Relaxed structures from a DFT study of these cases:
- a 2-atom W cluster on monolayer 1T-HfS2
- a single W adatom on monolayer 1T-HfS2
- a 3-atom W cluster on monolayer 1T-HfS2
- a 4-atom W cluster on monolayer 1T-HfS2
- a 5-atom W cluster on monolayer 1T-HfS2
- a 6-atom W cluster on monolayer 1T-HfS2

They can include metastable forms and reference structures, such as a clean host or a free molecule. Learned potentials proposed many of the starting structures, and made any amorphous part.

A slab (Hf16S32W5, net moment 2 μB), relaxed in PBEsol:
53
Lattice="14.3895 0 0 7.1948 12.4617 0 0 0 21.1873" pbc="T T F"
S 10.809 8.348 1.775
S 12.616 11.572 1.816
S 8.888 5.053 1.897
S 14.399 8.239 1.91
S 18.017 8.205 1.868
S 7.171 8.252 1.853
S 8.993 11.51 1.9
S 19.8 11.469 1.919
S 16.192 11.57 1.885
S 14.403 2.14 2.05
S 5.389 5.03 2.016
S 12.694 5.202 2.043
S 3.605 2.099 2.088
S 7.187 2.091 2.103
S 10.784 2.143 2.053
S 16.126 5.169 2.123
Hf 10.657 6.224 3.076
Hf 16.236 9.428 3.083
Hf 8.987 9.367 3.212
Hf 12.625 9.539 3.198
Hf 5.409 9.353 3.3
Hf 0.022 0.007 3.399
Hf 10.817 0.013 3.392
Hf 3.668 6.12 3.364
Hf 7.163 6.211 3.384
Hf 1.821 3.082 3.535
Hf 12.573 3.142 3.502
Hf 10.831 12.419 3.459
Hf 14.329 12.432 3.515
Hf 5.394 2.973 3.622
Hf 8.952 3.061 3.562
Hf 14.379 6.308 3.599
S 9.001 7.262 4.693
S 12.25 7.473 4.667
S 14.621 10.24 4.749
S 17.989 10.347 4.736
S 5.409 7.289 4.802
S 7.202 10.334 4.758
S 10.65 10.265 4.797
S 1.808 0.956 4.929
S 9.019 0.986 4.942
S 12.595 1.012 4.885
S 10.824 4.349 4.902
S 16.362 7.433 4.875
S 3.597 4.188 4.981
S 7.21 4.198 4.951
S 5.374 0.941 5.104
S 14.398 4.035 5.069
W 12.662 11.056 5.62
W 13.199 5.893 6.075
W 14.94 7.287 6.755
W 12.413 8.347 6.913
W 14.3 9.595 7.102

A slab (Hf16S32W5, net moment 2 μB), relaxed in rev-vdW-DF2:
53
Lattice="14.5171 0 0 7.2586 12.5722 0 0 0 21.3752" pbc="T T F"
S 12.699 11.632 1.85
S 8.993 5.137 1.921
S 7.265 8.337 1.898
S 18.197 8.29 1.867
S 10.907 8.409 1.874
S 19.995 11.567 1.935
S 16.333 11.664 1.868
S 10.877 2.155 2.026
S 5.45 5.093 2.021
S 14.514 8.311 1.953
S 9.076 11.589 1.958
S 3.615 2.112 2.116
S 7.226 2.107 2.08
S 14.536 2.159 2.091
S 12.799 5.263 2.101
S 16.259 5.223 2.158
Hf 16.383 9.508 3.072
Hf 10.761 6.265 3.187
Hf 5.47 9.441 3.326
Hf 9.082 9.441 3.3
Hf 12.739 9.611 3.295
Hf 0.024 0.005 3.448
Hf 10.902 0.002 3.384
Hf 3.711 6.183 3.366
Hf 7.238 6.272 3.419
Hf 9.02 3.084 3.54
Hf 12.65 3.146 3.495
Hf 10.929 12.522 3.5
Hf 14.444 12.544 3.51
Hf 5.442 3.007 3.617
Hf 1.84 3.12 3.576
Hf 14.505 6.372 3.66
S 18.152 10.452 4.745
S 9.066 7.315 4.781
S 5.456 7.354 4.828
S 12.411 7.504 4.793
S 7.252 10.434 4.818
S 14.789 10.372 4.767
S 9.092 0.996 4.93
S 12.682 1.019 4.9
S 10.868 4.301 4.903
S 16.538 7.528 4.863
S 10.755 10.379 4.894
S 1.822 0.981 4.975
S 3.636 4.235 5
S 7.271 4.218 4.96
S 5.431 0.969 5.12
S 14.475 4.104 5.103
W 12.819 11.178 5.673
W 13.545 6.074 6.296
W 15.252 7.513 6.874
W 12.686 8.499 7.067
W 14.526 9.839 7.196

A slab (Hf16S32W5), relaxed in PBEsol:
53
Lattice="14.3895 0 0 7.1948 12.4617 0 0 0 21.1873" pbc="T T F"
S 5.457 5.568 1.666
S 7.282 2.016 1.817
S 3.513 1.979 1.856
S 16.173 5.172 1.892
S 18.077 8.423 1.894
S 10.8 2.025 2.033
S 14.364 2.033 2.017
S 12.567 5.142 1.987
S 9.022 5.191 1.98
S 14.379 8.302 1.954
S 7.255 8.367 2.039
S 12.568 11.326 1.96
S 16.191 11.45 2.015
S 10.778 8.291 2.054
S 8.97 11.375 2.116
S 19.78 11.452 2.075
Hf 5.388 3.38 2.69
Hf 17.971 6.296 3.252
Hf 16.242 9.29 3.316
Hf 1.831 3.092 3.373
Hf 8.968 3.108 3.384
Hf 14.391 6.221 3.366
Hf 7.233 6.295 3.417
Hf 14.327 12.382 3.399
Hf 12.591 3.098 3.489
Hf 10.819 6.202 3.457
Hf 9.018 9.328 3.525
Hf 5.409 9.369 3.526
Hf 12.589 9.356 3.467
Hf 17.956 12.458 3.539
Hf 21.557 12.457 3.494
Hf 10.808 12.319 3.581
S 5.276 1.489 4.2
S 6.999 4.011 4.69
S 3.709 4.265 4.662
S 5.375 7.229 4.834
S 16.219 7.244 4.791
S 10.735 4.112 4.898
S 14.439 4.16 4.851
S 8.975 7.184 4.935
S 12.634 7.208 4.884
S 14.544 10.222 4.92
S 17.97 10.331 4.919
S 8.952 1.033 5.003
S 12.569 1.051 4.964
S 1.677 1.167 5.041
S 7.198 10.387 5.001
S 10.865 10.149 5.117
W 3.819 2.132 5.826
W 6.706 1.496 5.89
W 12.837 11.502 5.922
W 10.396 12.191 6.318
W 5.039 0.801 7.556

A slab (Hf16S32W5), relaxed in rev-vdW-DF2:
53
Lattice="14.5171 0 0 7.2586 12.5722 0 0 0 21.3752" pbc="T T F"
S 5.469 5.585 1.695
S 7.346 2.007 1.84
S 3.557 2.006 1.92
S 16.319 5.211 1.942
S 18.204 8.477 1.95
S 9.106 5.25 1.953
S 12.692 5.177 2.017
S 10.877 8.362 2.04
S 14.51 8.354 1.984
S 7.297 8.476 2.029
S 12.683 11.422 1.986
S 10.896 2.03 2.076
S 14.485 2.069 2.055
S 9.073 11.517 2.144
S 16.328 11.538 2.053
S 19.936 11.555 2.099
Hf 5.482 3.394 2.73
Hf 18.117 6.352 3.321
Hf 1.856 3.123 3.422
Hf 9.062 3.171 3.364
Hf 14.516 6.272 3.418
Hf 7.304 6.371 3.393
Hf 16.355 9.383 3.377
Hf 12.704 3.127 3.545
Hf 10.924 6.273 3.458
Hf 9.105 9.432 3.512
Hf 12.697 9.428 3.482
Hf 14.442 12.448 3.455
Hf 21.734 12.564 3.502
Hf 19.96 9.447 3.553
Hf 10.946 12.451 3.637
Hf 18.104 12.55 3.585
S 5.383 1.508 4.303
S 7.097 4.135 4.651
S 3.755 4.264 4.73
S 10.815 4.166 4.913
S 14.562 4.191 4.907
S 5.446 7.294 4.858
S 9.055 7.264 4.922
S 12.728 7.267 4.918
S 16.369 7.288 4.851
S 12.684 1.043 5.004
S 8.985 1.071 5.031
S 14.652 10.274 4.976
S 18.13 10.429 4.973
S 7.262 10.478 5.011
S 1.7 1.169 5.072
S 10.945 10.213 5.129
W 3.885 2.087 5.99
W 12.948 11.565 6.01
W 6.712 1.304 6.108
W 10.443 12.25 6.361
W 4.944 0.723 7.735

A slab (Hf16S32W6, net moment 2 μB), relaxed in r2SCAN+rVV10:
54
Lattice="14.534 0 0 7.267 12.5868 0 0 0 21.4" pbc="T T F"
S 10.989 2.037 1.845
S 9.038 5.341 1.87
S 12.766 5.263 1.941
S 10.882 8.427 1.929
S 8.994 11.512 1.938
S 12.756 11.537 1.941
S 16.392 11.488 1.878
S 7.196 2.109 2.044
S 14.574 2.064 1.992
S 7.162 8.432 2.044
S 14.577 8.369 1.989
S 19.965 11.492 2.048
S 3.696 2.17 2.131
S 5.431 5.218 2.063
S 16.413 5.236 2.091
S 18.159 8.342 2.126
Hf 9.181 3.161 3.061
Hf 10.831 12.507 3.239
Hf 10.936 6.329 3.334
Hf 16.308 3.095 3.449
Hf 12.729 3.156 3.357
Hf 14.563 6.312 3.445
Hf 7.245 6.355 3.377
Hf 9.062 9.429 3.423
Hf 12.735 9.456 3.354
Hf 14.693 12.516 3.381
Hf 16.337 9.486 3.487
Hf 19.881 9.48 3.549
Hf 18.11 12.535 3.472
Hf 21.726 12.553 3.494
Hf 3.663 6.257 3.583
Hf 5.504 3.205 3.659
S 10.876 4.199 4.718
S 9.211 1.364 4.789
S 9.109 7.342 4.822
S 12.679 7.34 4.823
S 10.867 10.485 4.799
S 5.415 0.748 4.865
S 1.846 0.987 4.862
S 12.687 1.081 4.873
S 14.47 4.183 4.861
S 14.409 10.398 4.933
S 7.28 10.492 4.922
S 7.613 4.321 4.96
S 5.488 7.39 5.037
S 16.32 7.361 4.956
S 18.12 10.515 5.069
S 3.408 4.18 5.16
W 16.149 11.823 5.651
W 5.537 5.093 5.785
W 4.954 2.589 6.372
W 7.06 3.257 7.006
W 6.673 0.553 7.067
W 8.796 1.321 7.191

A slab (Hf16S32W6), relaxed in r2SCAN+rVV10:
54
Lattice="14.534 0 0 7.267 12.5868 0 0 0 21.4" pbc="T T F"
S 12.72 11.874 1.588
S 10.785 8.286 1.841
S 3.603 2.23 1.866
S 7.314 2.265 1.872
S 8.998 11.524 1.915
S 14.493 2.019 1.989
S 12.736 5.119 1.986
S 10.906 1.936 2.065
S 9.154 5.296 2.131
S 16.32 5.268 2.061
S 5.529 5.365 2.069
S 7.236 8.342 2.144
S 14.612 8.348 2.073
S 16.37 11.421 2.053
S 19.932 11.42 2.148
S 18.152 8.421 2.252
Hf 12.594 9.684 2.657
Hf 3.58 0.133 3.214
Hf 7.277 0.179 3.171
Hf 9.146 3.149 3.396
Hf 16.299 3.147 3.378
Hf 5.436 3.228 3.377
Hf 9.086 9.489 3.385
Hf 12.689 3.059 3.492
Hf 3.612 6.257 3.5
Hf 21.749 12.57 3.457
Hf 11.099 6.205 3.556
Hf 14.418 6.159 3.562
Hf 7.337 6.252 3.623
Hf 5.466 9.365 3.631
Hf 18.085 12.443 3.558
Hf 16.276 9.384 3.755
S 12.796 7.935 4.395
S 11.049 10.555 4.541
S 5.435 1.074 4.685
S 14.116 10.766 4.713
S 1.875 1.008 4.801
S 9.008 1.113 4.934
S 3.647 4.086 4.867
S 7.269 4.126 4.915
S 7.388 10.481 4.942
S 12.714 0.977 4.961
S 10.867 4.025 4.999
S 14.575 3.992 4.987
S 5.483 7.264 5.043
S 9.299 7.414 5.043
S 16.411 6.987 5.116
S 18.283 10.439 5.276
W 16.105 11.43 5.691
W 12.65 5.29 5.897
W 14.215 7.574 6.205
W 11.69 7.363 6.34
W 16.484 9.052 6.541
W 14.361 9.894 6.963

A slab (Hf16S32W6), relaxed in r2SCAN+rVV10:
54
Lattice="14.534 0 0 7.267 12.5868 0 0 0 21.4" pbc="T T F"
S 16.343 11.66 1.834
S 9.018 5.175 1.949
S 18.224 8.298 1.873
S 7.285 8.35 1.925
S 10.916 8.416 1.947
S 12.703 11.608 1.872
S 20.019 11.572 1.935
S 10.883 2.147 1.985
S 16.307 5.243 2.037
S 14.512 8.316 2.042
S 9.088 11.582 1.975
S 3.604 2.12 2.124
S 7.214 2.093 2.07
S 14.568 2.167 2.087
S 5.422 5.117 2.06
S 12.806 5.274 2.13
Hf 16.405 9.538 3.035
Hf 10.788 6.266 3.264
Hf 9.1 9.448 3.345
Hf 5.497 9.451 3.323
Hf 0.04 0.029 3.424
Hf 10.917 0.005 3.357
Hf 12.644 3.129 3.414
Hf 3.648 6.233 3.376
Hf 7.234 6.273 3.424
Hf 12.735 9.623 3.368
Hf 9.001 3.095 3.505
Hf 14.456 12.545 3.499
Hf 10.935 12.556 3.48
Hf 5.428 3.032 3.576
Hf 16.37 3.211 3.585
Hf 14.611 6.306 3.658
S 18.151 10.458 4.708
S 9.057 7.321 4.8
S 5.454 7.367 4.814
S 14.869 10.407 4.78
S 7.244 10.467 4.809
S 1.817 1.017 4.945
S 9.106 0.999 4.882
S 12.682 1.018 4.851
S 7.29 4.215 4.933
S 10.876 4.243 4.864
S 12.435 7.489 4.884
S 10.755 10.434 4.922
S 16.645 7.568 4.992
S 5.436 0.978 5.081
S 3.73 4.198 5.075
S 14.418 4.027 5.164
W 12.865 11.199 5.647
W 16.275 5.371 5.74
W 13.786 6.158 6.347
W 15.422 7.641 7.003
W 12.902 8.652 7.123
W 14.637 10.102 7.184

A slab (Hf16S32W6), relaxed in r2SCAN+rVV10:
54
Lattice="14.534 0 0 7.267 12.5868 0 0 0 21.4" pbc="T T F"
S 16.336 5.079 1.804
S 14.384 8.461 1.803
S 18.336 8.489 1.797
S 5.568 5.175 1.921
S 16.349 11.675 1.921
S 12.62 5.188 1.969
S 3.654 2.062 2.067
S 7.275 2.103 2.077
S 10.904 2.098 2.089
S 14.519 2.056 2.06
S 9.086 5.247 2.089
S 7.302 8.429 2.067
S 10.857 8.399 2.06
S 9.085 11.539 2.121
S 20.034 11.549 2.067
S 12.697 11.574 2.067
Hf 3.663 6.282 3.092
Hf 16.356 9.471 3.091
Hf 14.52 6.285 3.172
Hf 1.812 3.136 3.431
Hf 12.706 9.441 3.43
Hf 7.275 0.013 3.485
Hf 5.465 3.147 3.485
Hf 12.713 3.13 3.481
Hf 7.229 6.349 3.476
Hf 10.884 6.298 3.481
Hf 9.058 9.432 3.538
Hf 18.197 12.527 3.476
Hf 10.89 12.581 3.546
Hf 21.781 12.568 3.538
Hf 9.097 3.155 3.553
Hf 19.955 9.423 3.569
S 16.375 7.357 4.202
S 9.081 1.03 4.935
S 5.474 1.062 4.944
S 7.249 4.203 4.935
S 14.547 4.24 4.911
S 3.623 4.302 4.873
S 5.392 7.236 4.893
S 12.762 7.332 4.911
S 14.621 10.427 4.873
S 18.046 10.492 4.893
S 1.82 1.1 4.957
S 12.702 1.056 4.957
S 10.92 4.207 4.958
S 9.082 7.325 4.957
S 7.241 10.474 5.004
S 10.946 10.466 4.956
W 17.867 8.218 5.694
W 16.286 5.772 5.877
W 14.958 8.071 5.877
W 17.72 6.758 7.827
W 16.529 8.82 7.828
W 15.269 6.717 7.935

A slab (Hf16S32W6), relaxed in r2SCAN+rVV10:
54
Lattice="14.534 0 0 7.267 12.5868 0 0 0 21.4" pbc="T T F"
S 10.686 8.249 1.594
S 14.748 8.248 1.595
S 10.894 2.144 1.906
S 14.54 2.145 1.906
S 19.984 11.528 1.861
S 9.164 11.573 1.945
S 16.27 11.573 1.946
S 3.691 2.152 2.043
S 7.209 2.151 2.045
S 9.021 5.304 2.035
S 16.415 5.304 2.033
S 12.716 5.372 2.024
S 7.272 8.323 2.007
S 18.163 8.324 2.006
S 5.451 5.246 2.159
S 12.717 11.426 2.437
Hf 12.716 8.992 2.794
Hf 9.195 9.389 3.282
Hf 16.239 9.393 3.283
Hf 18.196 12.564 3.304
Hf 21.772 12.565 3.304
Hf 12.718 3.144 3.352
Hf 9.115 3.217 3.374
Hf 16.32 3.219 3.375
Hf 14.548 6.309 3.448
Hf 5.451 9.431 3.374
Hf 3.499 0.156 3.468
Hf 7.401 0.153 3.474
Hf 10.888 6.306 3.451
Hf 5.451 3.2 3.602
Hf 7.289 6.338 3.559
Hf 18.144 6.34 3.559
S 7.249 10.518 4.736
S 18.184 10.517 4.736
S 12.717 1.047 4.757
S 1.696 1.116 4.846
S 9.206 1.116 4.847
S 10.901 4.134 4.837
S 14.533 4.135 4.836
S 5.45 7.427 4.94
S 5.449 0.969 4.994
S 3.575 4.188 4.956
S 7.325 4.188 4.957
S 9.135 7.415 4.967
S 16.3 7.414 4.966
W 12.717 10.973 5.022
S 10.265 10.788 5.239
S 15.169 10.788 5.239
W 11.316 8.549 5.317
W 14.12 8.548 5.316
S 12.718 6.543 5.584
W 11.497 10.283 7.251
W 13.939 10.282 7.252
W 12.72 8.207 7.458

A slab (Hf16S32W6), relaxed in PBEsol:
54
Lattice="14.3895 0 0 7.1948 12.4617 0 0 0 21.1873" pbc="T T F"
S 18.034 8.205 1.837
S 12.579 11.528 1.811
S 16.188 11.553 1.795
S 8.942 5.117 1.925
S 7.202 8.255 1.865
S 10.813 8.311 1.878
S 8.995 11.48 1.913
S 19.811 11.456 1.894
S 7.16 2.085 2.023
S 10.776 2.134 1.965
S 5.364 5.058 2.022
S 16.142 5.185 2.011
S 14.371 8.217 1.978
S 3.571 2.107 2.071
S 14.42 2.15 2.051
S 12.673 5.217 2.104
Hf 16.238 9.445 3.025
Hf 10.806 0.005 3.334
Hf 10.675 6.213 3.261
Hf 5.438 9.349 3.281
Hf 9.002 9.357 3.274
Hf 12.606 9.536 3.261
Hf 0.04 0.016 3.378
Hf 12.517 3.096 3.412
Hf 3.612 6.174 3.357
Hf 7.156 6.205 3.387
Hf 10.829 12.438 3.446
Hf 14.332 12.434 3.443
Hf 1.827 3.148 3.545
Hf 8.911 3.065 3.495
Hf 5.382 2.996 3.554
Hf 14.451 6.25 3.599
S 14.674 10.29 4.728
S 17.963 10.341 4.692
S 12.563 0.993 4.835
S 5.401 7.3 4.795
S 8.96 7.265 4.77
S 7.177 10.353 4.771
S 1.8 0.99 4.921
S 9.012 0.979 4.871
S 7.216 4.184 4.921
S 10.778 4.218 4.874
S 12.316 7.497 4.875
S 10.653 10.298 4.851
S 16.47 7.506 4.992
S 5.396 0.96 5.052
S 14.295 3.985 5.144
S 3.703 4.139 5.055
W 12.695 11.093 5.603
W 16.14 5.316 5.689
W 13.609 6.082 6.259
W 15.244 7.55 6.98
W 12.723 8.524 7.104
W 14.455 9.965 7.115

A slab (Hf16S32W6), relaxed in rev-vdW-DF2:
54
Lattice="14.5171 0 0 7.2586 12.5722 0 0 0 21.3752" pbc="T T F"
S 12.689 11.619 1.839
S 16.331 11.653 1.816
S 9.018 5.167 1.946
S 7.267 8.332 1.901
S 18.2 8.286 1.859
S 10.906 8.392 1.916
S 9.072 11.576 1.946
S 19.99 11.557 1.925
S 7.22 2.099 2.046
S 10.868 2.145 1.982
S 5.42 5.106 2.043
S 16.284 5.23 2.036
S 14.502 8.3 2.009
S 3.599 2.123 2.095
S 14.547 2.164 2.077
S 12.785 5.26 2.123
Hf 16.387 9.531 3.037
Hf 10.774 6.264 3.282
Hf 5.493 9.439 3.324
Hf 9.084 9.437 3.314
Hf 12.721 9.622 3.313
Hf 0.04 0.023 3.418
Hf 10.903 0.005 3.366
Hf 12.621 3.122 3.424
Hf 3.652 6.226 3.369
Hf 7.227 6.263 3.428
Hf 8.987 3.092 3.52
Hf 10.924 12.546 3.473
Hf 14.452 12.544 3.479
Hf 5.426 3.02 3.572
Hf 1.841 3.184 3.577
Hf 14.573 6.309 3.642
S 18.125 10.438 4.726
S 9.043 7.324 4.811
S 5.447 7.357 4.83
S 7.24 10.449 4.817
S 14.823 10.393 4.762
S 9.09 0.992 4.902
S 12.67 1.009 4.871
S 10.869 4.247 4.895
S 12.435 7.536 4.894
S 10.74 10.405 4.903
S 1.819 1.004 4.957
S 7.277 4.214 4.953
S 16.619 7.568 5.012
S 5.438 0.968 5.088
S 3.735 4.182 5.082
S 14.408 4.01 5.189
W 16.269 5.363 5.726
W 12.821 11.178 5.652
W 13.753 6.148 6.335
W 15.394 7.621 7.031
W 12.861 8.618 7.173
W 14.594 10.064 7.186

A slab (Hf16S32W6), relaxed in PBEsol:
54
Lattice="14.3895 0 0 7.1948 12.4617 0 0 0 21.1873" pbc="T T F"
S 16.175 5.009 1.762
S 14.224 8.388 1.762
S 18.169 8.413 1.751
S 5.529 5.111 1.868
S 12.474 5.125 1.9
S 16.184 11.579 1.868
S 3.605 2.037 2.044
S 14.385 2.033 2.027
S 7.188 2.073 2.029
S 10.798 2.076 2.024
S 8.995 5.198 2.024
S 10.751 8.326 2.027
S 7.235 8.354 2.024
S 19.845 11.435 2.024
S 12.56 11.45 2.044
S 8.999 11.427 2.094
Hf 3.649 6.205 3.035
Hf 16.191 9.404 3.035
Hf 14.347 6.206 3.108
Hf 12.587 3.096 3.44
Hf 16.183 3.12 3.439
Hf 10.773 6.237 3.44
Hf 7.173 6.282 3.433
Hf 12.592 9.34 3.439
Hf 18.02 12.417 3.433
Hf 7.193 0.011 3.459
Hf 5.404 3.109 3.459
Hf 9.004 3.122 3.497
Hf 8.979 9.338 3.512
Hf 19.769 9.337 3.533
Hf 10.783 12.457 3.529
Hf 21.569 12.453 3.512
S 16.213 7.284 4.11
S 8.998 1.025 4.897
S 12.567 1.049 4.933
S 5.422 1.054 4.936
S 7.185 4.164 4.897
S 10.799 4.158 4.915
S 14.356 4.214 4.896
S 3.617 4.266 4.869
S 5.341 7.154 4.859
S 8.991 7.243 4.933
S 12.626 7.211 4.896
S 14.497 10.345 4.869
S 17.859 10.395 4.859
S 1.797 1.095 4.955
S 7.163 10.367 4.983
S 10.84 10.355 4.955
W 17.681 8.132 5.63
W 16.131 5.662 5.725
W 14.768 8.023 5.725
W 17.489 6.648 7.739
W 16.301 8.707 7.739
W 15.046 6.61 7.789

A slab (Hf16S32W6), relaxed in rev-vdW-DF2:
54
Lattice="14.5171 0 0 7.2586 12.5722 0 0 0 21.3752" pbc="T T F"
S 16.316 5.067 1.792
S 14.36 8.453 1.792
S 18.322 8.483 1.78
S 5.573 5.161 1.894
S 12.594 5.176 1.937
S 16.329 11.675 1.894
S 14.508 2.051 2.047
S 7.297 8.424 2.049
S 10.845 8.395 2.047
S 20.017 11.536 2.049
S 3.644 2.057 2.061
S 7.262 2.097 2.058
S 10.889 2.097 2.06
S 9.075 5.239 2.06
S 9.078 11.527 2.114
S 12.676 11.556 2.061
Hf 3.676 6.263 3.07
Hf 16.335 9.481 3.07
Hf 14.481 6.265 3.161
Hf 1.812 3.139 3.447
Hf 12.697 9.429 3.448
Hf 7.263 0.016 3.485
Hf 5.46 3.138 3.485
Hf 12.697 3.123 3.47
Hf 9.087 3.151 3.549
Hf 7.232 6.34 3.465
Hf 10.867 6.291 3.47
Hf 9.052 9.42 3.538
Hf 18.18 12.522 3.465
Hf 21.758 12.558 3.538
Hf 19.939 9.416 3.566
Hf 10.878 12.566 3.554
S 16.358 7.349 4.17
S 9.074 1.029 4.94
S 7.243 4.2 4.94
S 14.504 4.234 4.928
S 3.634 4.301 4.891
S 5.39 7.221 4.897
S 12.733 7.301 4.928
S 14.615 10.426 4.891
S 18.022 10.486 4.897
S 1.815 1.103 4.979
S 5.469 1.062 4.964
S 12.683 1.055 4.966
S 10.903 4.2 4.96
S 9.07 7.313 4.966
S 10.936 10.45 4.979
S 7.227 10.459 5.016
W 17.841 8.205 5.695
W 16.262 5.738 5.835
W 14.915 8.071 5.835
W 17.675 6.728 7.829
W 16.479 8.8 7.829
W 15.207 6.684 7.906
